Relaxed structures from a DFT study of gaseous GaH3(PMe3); name: trihydrido(trimethylphosphine)gallium

They can include metastable forms and fragments. An ion may have rearranged or come apart. Learned potentials proposed many of the starting structures.

The neutral form of GaH3(PMe3) (3 C, 1 Ga, 12 H and 1 P atoms, singlet), relaxed in ωB97X-D3(BJ):
17
pbc="F F F"
Ga 1.373 -0.509 -1.893
H 0.482 0.099 -3.053
H 2.691 0.283 -1.507
H 1.425 -2.089 -1.778
C -1.663 -0.744 -0.046
P -0.012 0.006 0.018
C -0.327 1.778 0.253
C 0.677 -0.546 1.604
H -1.557 -1.836 -0.113
H -2.262 -0.486 0.841
H -2.18 -0.395 -0.952
H -0.817 2.176 -0.648
H 0.634 2.298 0.376
H -0.962 1.966 1.131
H 0.013 -0.295 2.445
H 1.657 -0.071 1.753
H 0.828 -1.635 1.568

The cation of GaH3(PMe3) (3 C, 1 Ga, 12 H and 1 P atoms, charge +1, doublet), relaxed in ωB97X-D3(BJ):
17
pbc="F F F"
Ga -1.944 -1.335 0.003
H -2.78 -1.18 1.326
H -2.812 0.473 -1.2
H -2.963 0.761 -0.503
C 0.198 1.299 1.036
P 0.169 -0.196 0.025
C 0.691 0.262 -1.639
C 1.414 -1.321 0.689
H 1.208 1.737 1.028
H -0.084 1.055 2.07
H -0.515 2.036 0.637
H 1.69 0.723 -1.604
H 0.727 -0.633 -2.277
H -0.02 0.98 -2.073
H 1.463 -2.232 0.074
H 2.399 -0.831 0.684
H 1.158 -1.599 1.722

The anion of GaH3(PMe3) (3 C, 1 Ga, 12 H and 1 P atoms, charge -1, doublet), relaxed in ωB97X-D3(BJ):
17
pbc="F F F"
Ga 1.828 -2.324 -0.603
H 2.501 -3.669 -1.187
H 1.712 -1.146 -1.708
H 0.398 -2.596 0.106
C -1.495 0.364 -0.959
P -1.03 1.466 0.438
C -0.804 0.209 1.761
C 0.729 1.785 0.01
H -1.535 0.951 -1.89
H -0.776 -0.461 -1.084
H -2.498 -0.053 -0.777
H -1.785 -0.198 2.05
H -0.361 0.689 2.649
H -0.155 -0.618 1.431
H 1.277 0.851 -0.194
H 1.217 2.32 0.84
H 0.777 2.429 -0.883

The neutral form of GaH2(PMe3) (3 C, 1 Ga, 11 H and 1 P atoms, doublet), relaxed in ωB97X-D3(BJ):
16
pbc="F F F"
Ga -0.906 1.882 -1.457
H -0.331 3.167 -0.723
H -0.366 1.471 -2.892
C 1.7 -0.133 0.08
P -0.099 0.099 -0.076
C -0.666 0.243 1.642
C -0.698 -1.526 -0.621
H 2.127 -0.31 -0.918
H 2.146 0.786 0.486
H 1.944 -0.982 0.739
H -0.289 1.186 2.065
H -1.765 0.277 1.658
H -0.314 -0.601 2.255
H -0.344 -2.329 0.043
H -0.342 -1.713 -1.645
H -1.797 -1.518 -0.637

The cation of GaH2(PMe3) (3 C, 1 Ga, 11 H and 1 P atoms, charge +1, singlet), relaxed in ωB97X-D3(BJ):
16
pbc="F F F"
Ga -0.549 1.863 -1.454
H -0.736 3.196 -0.695
H -0.597 1.453 -2.944
C 1.759 -0.159 0.087
P -0.033 0.033 -0.02
C -0.654 0.277 1.654
C -0.704 -1.52 -0.644
H 2.18 -0.348 -0.911
H 2.213 0.753 0.503
H 2 -1.009 0.744
H -0.236 1.204 2.074
H -1.75 0.357 1.641
H -0.362 -0.573 2.289
H -0.41 -2.347 0.019
H -0.319 -1.712 -1.656
H -1.802 -1.467 -0.687

The anion of GaH2(PMe3) (3 C, 1 Ga, 11 H and 1 P atoms, charge -1, singlet), relaxed in ωB97X-D3(BJ):
16
pbc="F F F"
Ga -1.133 1.986 -1.542
H 0.011 2.905 -0.669
H -0.022 1.337 -2.664
C 1.612 -0.048 0.015
P -0.204 0.179 -0.138
C -0.677 0.22 1.635
C -0.709 -1.526 -0.589
H 2.02 -0.206 -0.994
H 2.04 0.889 0.402
H 1.892 -0.891 0.673
H -0.338 1.177 2.06
H -1.775 0.191 1.706
H -0.245 -0.615 2.214
H -0.275 -2.293 0.076
H -0.39 -1.717 -1.626
H -1.807 -1.588 -0.559
